Relaxed structures from a DFT study of WCl5 adsorbed on hydroxylated rutile SnO2(110), with 4.7 terminal OH and 4.7 bridging OH per nm²

They can include metastable forms and reference structures, such as a clean host or a free molecule. Learned potentials proposed many of the starting structures, and made any amorphous part.

A slab (Cl5H24O108Sn48W, net moment 1 μB), relaxed in r2SCAN+rVV10 with the first 90 atoms held:
186
Lattice="11.7086 0 0 4.0184 10.9974 0 0 0 36" pbc="T T F"
H 0.828 0.143 5.003
H 3.453 1.976 5.006
H 6.062 3.806 5
H 8.692 5.643 5.003
H 11.317 7.475 5.007
H 13.927 9.304 5.001
O 2.922 1.295 5.444
O 5.537 3.125 5.444
O 8.164 4.962 5.444
O 10.786 6.794 5.445
O 13.402 8.622 5.445
O 4.319 10.459 5.444
H 6.565 1.755 5.693
H 9.187 3.588 5.692
H 11.807 5.422 5.694
H 2.718 7.256 5.695
H 5.341 9.089 5.694
H 7.963 10.921 5.693
O 7.095 1.01 6.107
O 9.716 2.843 6.107
O 12.337 4.676 6.109
O 3.249 6.51 6.108
O 5.871 8.343 6.108
O 8.492 10.176 6.108
O 9.669 0.12 7.24
O 12.29 1.953 7.241
O 3.202 3.786 7.242
O 5.824 5.619 7.24
O 8.445 7.452 7.241
O 11.066 9.284 7.242
Sn 2.659 1.777 7.392
Sn 5.279 3.61 7.392
Sn 7.901 5.443 7.391
Sn 10.522 7.275 7.392
Sn 13.143 9.109 7.392
Sn 4.056 10.942 7.392
Sn 8.5 1.793 7.465
Sn 11.122 3.626 7.466
Sn 2.034 5.459 7.466
Sn 4.655 7.292 7.465
Sn 7.277 9.125 7.465
Sn 9.898 10.958 7.466
O 4.719 1.633 7.638
O 7.339 3.466 7.635
O 9.961 5.299 7.638
O 12.582 7.132 7.638
O 3.494 8.965 7.635
O 6.116 10.798 7.637
O 7.262 0.776 8.745
O 9.883 2.609 8.745
O 12.504 4.442 8.746
O 3.417 6.274 8.745
O 6.038 8.107 8.745
O 8.659 9.94 8.746
O 11.658 0.071 9.449
O 2.571 1.904 9.449
O 5.192 3.738 9.449
O 7.813 5.571 9.449
O 10.434 7.403 9.45
O 13.056 9.236 9.45
Sn 1.314 0.911 10.747
O 5.114 1.058 10.712
Sn 3.936 2.744 10.747
O 7.735 2.891 10.712
Sn 6.556 4.577 10.747
O 10.356 4.724 10.713
Sn 9.178 6.41 10.747
O 12.977 6.557 10.713
Sn 11.799 8.243 10.747
O 3.89 8.39 10.713
Sn 14.42 10.076 10.748
O 6.511 10.223 10.714
Sn 7.173 0.904 10.802
Sn 9.794 2.737 10.802
Sn 12.415 4.57 10.802
Sn 3.328 6.403 10.802
Sn 5.949 8.236 10.802
Sn 8.57 10.069 10.803
O 9.226 0.759 10.857
O 11.847 2.592 10.857
O 2.76 4.425 10.857
O 5.381 6.258 10.858
O 8.002 8.091 10.858
O 10.623 9.924 10.857
O 2.657 1.782 12.054
O 5.278 3.615 12.054
O 7.899 5.448 12.054
O 10.52 7.28 12.055
O 13.141 9.114 12.055
O 4.054 10.947 12.054
O 5.899 8.297 12.848
O 8.522 10.137 12.845
O 7.133 0.976 12.852
O 9.752 2.802 12.856
O 12.372 4.631 12.853
O 3.282 6.465 12.852
Sn 5.853 0.013 14.13
Sn 11.696 0.013 14.099
O 9.64 0.161 14.069
Sn 2.613 1.847 14.099
O 12.267 1.991 14.083
Sn 5.235 3.678 14.107
O 3.185 3.825 14.082
Sn 7.854 5.511 14.097
O 5.798 5.657 14.075
Sn 10.477 7.348 14.096
O 8.418 7.496 14.068
Sn 7.241 9.174 14.136
Sn 13.095 9.178 14.102
O 11.041 9.332 14.055
O 4.673 1.693 14.197
Sn 8.47 1.844 14.158
O 7.29 3.524 14.197
Sn 11.087 3.676 14.166
O 9.911 5.363 14.192
Sn 13.712 5.509 14.159
O 12.534 7.196 14.192
Sn 4.619 7.339 14.153
O 3.443 9.026 14.196
O 6.066 10.859 14.196
O 5.977 8.209 15.449
O 8.6 10.05 15.438
O 7.179 0.871 15.472
O 9.81 2.682 15.471
O 12.458 4.514 15.45
O 3.37 6.359 15.464
O 11.624 0.104 16.17
O 2.575 1.919 16.174
O 5.189 3.743 16.193
O 7.776 5.601 16.16
O 10.398 7.487 16.153
O 13.004 9.311 16.171
O 10.314 4.773 17.217
O 12.939 6.614 17.26
O 3.865 8.453 17.33
Sn 1.284 0.95 17.43
O 7.676 2.922 17.413
Sn 9.172 6.435 17.412
O 6.499 10.287 17.354
Sn 7.138 0.947 17.515
O 5.064 1.086 17.503
Sn 3.899 2.793 17.46
Sn 9.764 2.8 17.53
Sn 6.542 4.624 17.462
Sn 12.369 4.635 17.504
Sn 3.286 6.464 17.524
Sn 5.913 8.289 17.492
Sn 11.781 8.27 17.451
Sn 8.542 10.094 17.46
Sn 14.389 10.11 17.456
O 11.838 2.617 17.596
O 2.73 4.464 17.615
O 5.374 6.303 17.642
O 7.991 8.105 17.574
O 9.2 0.788 17.681
O 10.59 9.948 17.684
O 2.601 1.85 18.803
O 5.207 3.723 18.79
O 7.944 5.434 18.8
O 10.551 7.224 18.789
O 13.178 9.063 18.807
O 4.085 10.926 18.811
H 11.086 6.479 19.209
H 13.701 8.324 19.24
H 8.452 4.724 19.279
H 4.592 10.216 19.272
O 9.705 3.377 19.448
O 12.088 5.113 19.441
H 3.036 1.372 19.534
O 3.025 6.927 19.468
O 5.824 8.768 19.479
O 6.982 1.152 19.57
O 8.109 10.101 19.555
H 5.443 3.38 19.668
H 7.325 9.502 19.742
H 11.484 4.457 19.829
H 2.497 6.25 19.915
H 5.447 8.063 20.021
H 9.505 2.673 20.084
H 8.843 9.948 20.207
Cl 4.571 1.658 21.314
W 6.926 1.19 21.356
Cl 7.219 3.518 21.446
Cl 10.501 9.84 21.363
Cl 9.225 0.826 21.484
Cl 6.791 1.108 23.661

A slab (Cl5H24O108Sn48W, net moment 1 μB), relaxed in r2SCAN+rVV10 with the first 90 atoms held:
186
Lattice="11.7086 0 0 4.0184 10.9974 0 0 0 36" pbc="T T F"
H 0.828 0.143 5.003
H 3.453 1.976 5.006
H 6.062 3.806 5
H 8.692 5.643 5.003
H 11.317 7.475 5.007
H 13.927 9.304 5.001
O 2.922 1.295 5.444
O 5.537 3.125 5.444
O 8.164 4.962 5.444
O 10.786 6.794 5.445
O 13.402 8.622 5.445
O 4.319 10.459 5.444
H 6.565 1.755 5.693
H 9.187 3.588 5.692
H 11.807 5.422 5.694
H 2.718 7.256 5.695
H 5.341 9.089 5.694
H 7.963 10.921 5.693
O 7.095 1.01 6.107
O 9.716 2.843 6.107
O 12.337 4.676 6.109
O 3.249 6.51 6.108
O 5.871 8.343 6.108
O 8.492 10.176 6.108
O 9.669 0.12 7.24
O 12.29 1.953 7.241
O 3.202 3.786 7.242
O 5.824 5.619 7.24
O 8.445 7.452 7.241
O 11.066 9.284 7.242
Sn 2.659 1.777 7.392
Sn 5.279 3.61 7.392
Sn 7.901 5.443 7.391
Sn 10.522 7.275 7.392
Sn 13.143 9.109 7.392
Sn 4.056 10.942 7.392
Sn 8.5 1.793 7.465
Sn 11.122 3.626 7.466
Sn 2.034 5.459 7.466
Sn 4.655 7.292 7.465
Sn 7.277 9.125 7.465
Sn 9.898 10.958 7.466
O 4.719 1.633 7.638
O 7.339 3.466 7.635
O 9.961 5.299 7.638
O 12.582 7.132 7.638
O 3.494 8.965 7.635
O 6.116 10.798 7.637
O 7.262 0.776 8.745
O 9.883 2.609 8.745
O 12.504 4.442 8.746
O 3.417 6.274 8.745
O 6.038 8.107 8.745
O 8.659 9.94 8.746
O 11.658 0.071 9.449
O 2.571 1.904 9.449
O 5.192 3.738 9.449
O 7.813 5.571 9.449
O 10.434 7.403 9.45
O 13.056 9.236 9.45
Sn 1.314 0.911 10.747
O 5.114 1.058 10.712
Sn 3.936 2.744 10.747
O 7.735 2.891 10.712
Sn 6.556 4.577 10.747
O 10.356 4.724 10.713
Sn 9.178 6.41 10.747
O 12.977 6.557 10.713
Sn 11.799 8.243 10.747
O 3.89 8.39 10.713
Sn 14.42 10.076 10.748
O 6.511 10.223 10.714
Sn 7.173 0.904 10.802
Sn 9.794 2.737 10.802
Sn 12.415 4.57 10.802
Sn 3.328 6.403 10.802
Sn 5.949 8.236 10.802
Sn 8.57 10.069 10.803
O 9.226 0.759 10.857
O 11.847 2.592 10.857
O 2.76 4.425 10.857
O 5.381 6.258 10.858
O 8.002 8.091 10.858
O 10.623 9.924 10.857
O 2.657 1.782 12.054
O 5.278 3.615 12.054
O 7.899 5.448 12.054
O 10.52 7.28 12.055
O 13.141 9.114 12.055
O 4.054 10.947 12.054
O 7.122 0.966 12.848
O 9.746 2.805 12.845
O 12.376 4.642 12.852
O 3.285 6.468 12.857
O 5.905 8.297 12.854
O 8.524 10.131 12.853
Sn 11.701 0.016 14.095
O 9.642 0.164 14.068
Sn 2.611 1.847 14.102
Sn 8.465 1.842 14.136
O 12.265 2.001 14.054
Sn 5.23 3.679 14.1
Sn 11.094 3.679 14.129
O 3.174 3.827 14.069
Sn 7.855 5.513 14.1
O 5.8 5.657 14.083
Sn 10.477 7.344 14.107
O 8.427 7.491 14.082
Sn 13.095 9.177 14.098
O 11.04 9.323 14.076
Sn 5.843 0.008 14.154
O 4.667 1.695 14.196
O 7.29 3.527 14.196
O 9.915 5.359 14.198
Sn 13.713 5.51 14.158
O 12.532 7.19 14.198
Sn 4.621 7.342 14.166
O 3.444 9.029 14.192
Sn 7.245 9.175 14.16
O 6.068 10.862 14.192
O 7.2 0.878 15.449
O 9.824 2.718 15.438
O 12.421 4.537 15.472
O 3.343 6.348 15.471
O 5.991 8.181 15.451
O 8.612 10.026 15.464
O 11.622 0.155 16.152
O 2.519 1.98 16.171
O 5.157 3.77 16.17
O 7.817 5.585 16.175
O 10.431 7.408 16.194
O 13.018 9.267 16.16
O 3.848 8.44 17.218
O 5.088 1.121 17.33
O 6.472 10.28 17.261
O 7.723 2.956 17.356
Sn 6.525 4.616 17.431
O 12.917 6.588 17.415
Sn 14.414 10.101 17.412
Sn 1.296 0.939 17.451
Sn 7.136 0.957 17.492
Sn 3.904 2.779 17.456
Sn 9.766 2.762 17.461
Sn 12.38 4.613 17.515
O 10.306 4.752 17.504
Sn 3.297 6.466 17.531
Sn 9.141 6.46 17.461
Sn 5.903 8.301 17.505
Sn 11.783 8.291 17.463
Sn 8.528 10.13 17.525
O 9.214 0.773 17.572
O 5.371 6.283 17.597
O 7.972 8.13 17.617
O 10.615 9.969 17.642
O 11.813 2.617 17.683
O 2.734 4.455 17.681
O 2.692 1.732 18.807
O 5.31 3.593 18.812
O 7.844 5.516 18.804
O 10.449 7.39 18.791
O 13.185 9.101 18.801
O 4.083 10.891 18.789
H 3.214 0.994 19.241
H 4.619 10.146 19.209
H 5.816 2.884 19.273
H 13.693 8.392 19.28
O 3.237 7.044 19.449
O 5.621 8.779 19.442
O 7.049 1.432 19.479
H 8.277 5.041 19.537
O 8.267 10.594 19.469
O 9.337 2.76 19.556
O 12.222 4.814 19.57
H 8.552 2.163 19.743
H 10.694 7.044 19.667
H 5.015 8.123 19.829
H 7.742 9.916 19.917
H 6.663 0.729 20.017
H 3.038 6.339 20.085
H 10.072 2.605 20.206
Cl 9.809 5.307 21.317
Cl 11.731 2.502 21.364
W 12.165 4.85 21.356
Cl 12.447 7.18 21.442
Cl 2.757 4.495 21.483
Cl 12.034 4.772 23.662

A slab (Cl5H24O108Sn48W, net moment 1 μB), relaxed in r2SCAN+rVV10 with the first 90 atoms held:
186
Lattice="11.7086 0 0 4.0184 10.9974 0 0 0 36" pbc="T T F"
H 0.828 0.143 5.003
H 3.453 1.976 5.006
H 6.062 3.806 5
H 8.692 5.643 5.003
H 11.317 7.475 5.007
H 13.927 9.304 5.001
O 2.922 1.295 5.444
O 5.537 3.125 5.444
O 8.164 4.962 5.444
O 10.786 6.794 5.445
O 13.402 8.622 5.445
O 4.319 10.459 5.444
H 6.565 1.755 5.693
H 9.187 3.588 5.692
H 11.807 5.422 5.694
H 2.718 7.256 5.695
H 5.341 9.089 5.694
H 7.963 10.921 5.693
O 7.095 1.01 6.107
O 9.716 2.843 6.107
O 12.337 4.676 6.109
O 3.249 6.51 6.108
O 5.871 8.343 6.108
O 8.492 10.176 6.108
O 9.669 0.12 7.24
O 12.29 1.953 7.241
O 3.202 3.786 7.242
O 5.824 5.619 7.24
O 8.445 7.452 7.241
O 11.066 9.284 7.242
Sn 2.659 1.777 7.392
Sn 5.279 3.61 7.392
Sn 7.901 5.443 7.391
Sn 10.522 7.275 7.392
Sn 13.143 9.109 7.392
Sn 4.056 10.942 7.392
Sn 8.5 1.793 7.465
Sn 11.122 3.626 7.466
Sn 2.034 5.459 7.466
Sn 4.655 7.292 7.465
Sn 7.277 9.125 7.465
Sn 9.898 10.958 7.466
O 4.719 1.633 7.638
O 7.339 3.466 7.635
O 9.961 5.299 7.638
O 12.582 7.132 7.638
O 3.494 8.965 7.635
O 6.116 10.798 7.637
O 7.262 0.776 8.745
O 9.883 2.609 8.745
O 12.504 4.442 8.746
O 3.417 6.274 8.745
O 6.038 8.107 8.745
O 8.659 9.94 8.746
O 11.658 0.071 9.449
O 2.571 1.904 9.449
O 5.192 3.738 9.449
O 7.813 5.571 9.449
O 10.434 7.403 9.45
O 13.056 9.236 9.45
Sn 1.314 0.911 10.747
O 5.114 1.058 10.712
Sn 3.936 2.744 10.747
O 7.735 2.891 10.712
Sn 6.556 4.577 10.747
O 10.356 4.724 10.713
Sn 9.178 6.41 10.747
O 12.977 6.557 10.713
Sn 11.799 8.243 10.747
O 3.89 8.39 10.713
Sn 14.42 10.076 10.748
O 6.511 10.223 10.714
Sn 7.173 0.904 10.802
Sn 9.794 2.737 10.802
Sn 12.415 4.57 10.802
Sn 3.328 6.403 10.802
Sn 5.949 8.236 10.802
Sn 8.57 10.069 10.803
O 9.226 0.759 10.857
O 11.847 2.592 10.857
O 2.76 4.425 10.857
O 5.381 6.258 10.858
O 8.002 8.091 10.858
O 10.623 9.924 10.857
O 2.657 1.782 12.054
O 5.278 3.615 12.054
O 7.899 5.448 12.054
O 10.52 7.28 12.055
O 13.141 9.114 12.055
O 4.054 10.947 12.054
O 9.742 2.806 12.847
O 7.119 0.967 12.853
O 12.375 4.646 12.853
O 3.285 6.471 12.86
O 5.905 8.3 12.859
O 8.523 10.132 12.859
Sn 11.699 0.017 14.096
O 9.641 0.166 14.072
Sn 2.609 1.848 14.099
Sn 8.462 1.842 14.138
O 12.263 2 14.059
Sn 5.23 3.68 14.098
Sn 11.093 3.68 14.123
O 3.174 3.829 14.075
Sn 7.853 5.515 14.098
O 5.799 5.658 14.089
Sn 10.476 7.346 14.102
O 8.424 7.492 14.087
Sn 13.095 9.179 14.097
O 11.04 9.325 14.082
Sn 5.842 0.008 14.16
O 4.666 1.696 14.21
O 7.29 3.529 14.207
O 9.914 5.36 14.21
Sn 13.714 5.513 14.158
O 12.531 7.192 14.21
Sn 4.622 7.344 14.167
O 3.444 9.03 14.205
Sn 7.244 9.176 14.165
O 6.066 10.863 14.206
O 9.826 2.718 15.443
O 7.204 0.875 15.463
O 12.423 4.528 15.472
O 3.345 6.353 15.48
O 5.991 8.177 15.466
O 8.612 10.023 15.478
O 11.612 0.157 16.163
O 2.512 1.983 16.174
O 5.156 3.779 16.174
O 7.808 5.597 16.184
O 10.418 7.424 16.191
O 13.015 9.279 16.168
O 5.089 1.122 17.34
O 3.843 8.442 17.256
O 6.47 10.277 17.273
O 7.72 2.965 17.362
Sn 6.518 4.625 17.436
O 12.905 6.585 17.399
Sn 14.405 10.108 17.428
Sn 1.293 0.936 17.451
Sn 7.136 0.963 17.504
Sn 3.906 2.777 17.45
Sn 9.761 2.77 17.459
Sn 12.39 4.599 17.502
O 10.315 4.761 17.513
Sn 3.288 6.472 17.535
Sn 9.14 6.467 17.458
Sn 5.902 8.303 17.517
Sn 11.774 8.296 17.455
Sn 8.525 10.134 17.536
O 9.214 0.786 17.619
O 5.362 6.29 17.646
O 11.808 2.618 17.712
O 2.74 4.457 17.684
O 7.975 8.128 17.656
O 10.611 9.969 17.677
O 2.687 1.735 18.803
O 5.304 3.594 18.819
O 7.869 5.483 18.834
O 10.469 7.356 18.832
O 13.18 9.082 18.812
O 4.082 10.896 18.802
H 3.209 0.998 19.244
H 13.719 8.358 19.244
H 4.613 10.153 19.225
H 5.817 2.881 19.27
H 8.318 4.851 19.42
O 7.045 1.468 19.489
H 10.902 6.747 19.458
O 3.146 7.028 19.477
O 5.63 8.782 19.461
O 8.25 10.603 19.48
O 9.323 2.871 19.577
H 8.543 2.265 19.751
H 5.059 8.117 19.875
H 7.712 9.927 19.916
H 6.666 0.768 20.037
Cl 12.278 5.003 19.993
H 2.768 6.344 20.046
H 10.078 2.637 20.193
O 11.319 2.409 21.166
Cl 2.467 2.745 21.905
W 12.035 3.464 22.321
Cl 10.021 4.628 22.53
Cl 13.025 5.483 23.046
Cl 11.798 2.359 24.242

A slab (H24O108Sn48), relaxed in r2SCAN+rVV10 with the first 90 atoms held:
180
Lattice="11.7086 0 0 4.0184 10.9974 0 0 0 32" pbc="T T F"
H 0.828 0.143 5.003
H 3.453 1.976 5.006
H 6.062 3.806 5
H 8.692 5.643 5.003
H 11.317 7.475 5.007
H 13.927 9.304 5.001
O 2.922 1.295 5.444
O 5.537 3.125 5.444
O 8.164 4.962 5.444
O 10.786 6.794 5.445
O 13.402 8.622 5.445
O 4.319 10.459 5.444
H 6.565 1.755 5.693
H 9.187 3.588 5.692
H 11.807 5.422 5.694
H 2.718 7.256 5.695
H 5.341 9.089 5.694
H 7.963 10.921 5.693
O 7.095 1.01 6.107
O 9.716 2.843 6.107
O 12.337 4.676 6.109
O 3.249 6.51 6.108
O 5.871 8.343 6.108
O 8.492 10.176 6.108
O 9.669 0.12 7.24
O 12.29 1.953 7.241
O 3.202 3.786 7.242
O 5.824 5.619 7.24
O 8.445 7.452 7.241
O 11.066 9.284 7.242
Sn 2.659 1.777 7.392
Sn 5.279 3.61 7.392
Sn 7.901 5.443 7.391
Sn 10.522 7.275 7.392
Sn 13.143 9.109 7.392
Sn 4.056 10.942 7.392
Sn 8.5 1.793 7.465
Sn 11.122 3.626 7.466
Sn 2.034 5.459 7.466
Sn 4.655 7.292 7.465
Sn 7.277 9.125 7.465
Sn 9.898 10.958 7.466
O 4.719 1.633 7.638
O 7.339 3.466 7.635
O 9.961 5.299 7.638
O 12.582 7.132 7.638
O 3.494 8.965 7.635
O 6.116 10.798 7.637
O 7.262 0.776 8.745
O 9.883 2.609 8.745
O 12.504 4.442 8.746
O 3.417 6.274 8.745
O 6.038 8.107 8.745
O 8.659 9.94 8.746
O 11.658 0.071 9.449
O 2.571 1.904 9.449
O 5.192 3.738 9.449
O 7.813 5.571 9.449
O 10.434 7.403 9.45
O 13.056 9.236 9.45
Sn 1.314 0.911 10.747
O 5.114 1.058 10.712
Sn 3.936 2.744 10.747
O 7.735 2.891 10.712
Sn 6.556 4.577 10.747
O 10.356 4.724 10.713
Sn 9.178 6.41 10.747
O 12.977 6.557 10.713
Sn 11.799 8.243 10.747
O 3.89 8.39 10.713
Sn 14.42 10.076 10.748
O 6.511 10.223 10.714
Sn 7.173 0.904 10.802
Sn 9.794 2.737 10.802
Sn 12.415 4.57 10.802
Sn 3.328 6.403 10.802
Sn 5.949 8.236 10.802
Sn 8.57 10.069 10.803
O 9.226 0.759 10.857
O 11.847 2.592 10.857
O 2.76 4.425 10.857
O 5.381 6.258 10.858
O 8.002 8.091 10.858
O 10.623 9.924 10.857
O 2.657 1.782 12.054
O 5.278 3.615 12.054
O 7.899 5.448 12.054
O 10.52 7.28 12.055
O 13.141 9.114 12.055
O 4.054 10.947 12.054
O 7.118 0.981 12.849
O 9.738 2.799 12.843
O 12.368 4.638 12.838
O 3.29 6.478 12.845
O 5.894 8.311 12.849
O 8.518 10.146 12.849
O 12.261 1.998 14.041
O 3.178 3.832 14.038
O 8.415 7.498 14.034
O 11.04 9.335 14.031
Sn 11.692 0.018 14.101
O 9.637 0.159 14.056
Sn 2.607 1.853 14.1
Sn 5.231 3.686 14.102
Sn 11.081 3.676 14.132
Sn 7.855 5.523 14.109
Sn 13.716 5.516 14.128
O 5.8 5.665 14.057
Sn 10.47 7.354 14.099
Sn 13.086 9.179 14.115
Sn 5.845 0.013 14.159
O 4.666 1.701 14.195
Sn 8.461 1.842 14.154
O 7.289 3.534 14.202
O 9.912 5.36 14.172
O 12.534 7.192 14.177
Sn 4.623 7.347 14.162
O 3.438 9.029 14.201
Sn 7.243 9.179 14.154
O 6.061 10.866 14.196
O 9.837 2.676 15.443
O 12.463 4.511 15.416
O 7.208 0.86 15.46
O 3.358 6.341 15.454
O 5.984 8.189 15.453
O 8.605 10.019 15.453
O 10.394 7.477 16.13
O 11.597 0.153 16.158
O 2.512 1.996 16.159
O 5.136 3.817 16.163
O 7.793 5.651 16.171
O 12.98 9.276 16.183
O 10.318 4.769 17.232
O 5.058 1.125 17.265
O 7.699 2.959 17.297
O 12.939 6.59 17.325
O 3.832 8.448 17.258
O 6.459 10.292 17.262
Sn 1.282 0.957 17.436
Sn 3.903 2.792 17.445
Sn 6.536 4.637 17.428
Sn 12.363 4.635 17.436
Sn 14.373 10.116 17.43
Sn 7.119 0.98 17.52
Sn 9.751 2.805 17.492
Sn 3.287 6.471 17.512
Sn 9.179 6.487 17.474
Sn 5.897 8.315 17.509
Sn 11.726 8.265 17.503
Sn 8.522 10.139 17.513
O 5.358 6.301 17.645
O 9.202 0.808 17.672
O 11.839 2.647 17.67
O 2.708 4.458 17.718
O 7.959 8.145 17.655
O 10.593 9.983 17.666
O 2.686 1.738 18.799
O 5.311 3.588 18.793
O 7.92 5.42 18.802
O 10.572 7.183 18.766
O 13.173 9.084 18.815
O 4.075 10.909 18.788
H 3.217 0.987 19.207
H 5.84 2.84 19.207
H 8.442 4.693 19.232
H 13.698 8.359 19.248
H 4.607 10.162 19.2
H 11.346 5.95 19.353
O 6.844 1.463 19.465
O 9.611 3.341 19.459
O 11.867 5.064 19.503
O 3.109 6.975 19.469
O 5.612 8.79 19.456
O 8.253 10.637 19.46
H 11.182 4.404 19.762
H 6.299 0.785 19.89
H 5.043 8.119 19.861
H 7.743 9.949 19.91
H 9.2 2.648 19.993
H 2.764 6.252 20.005
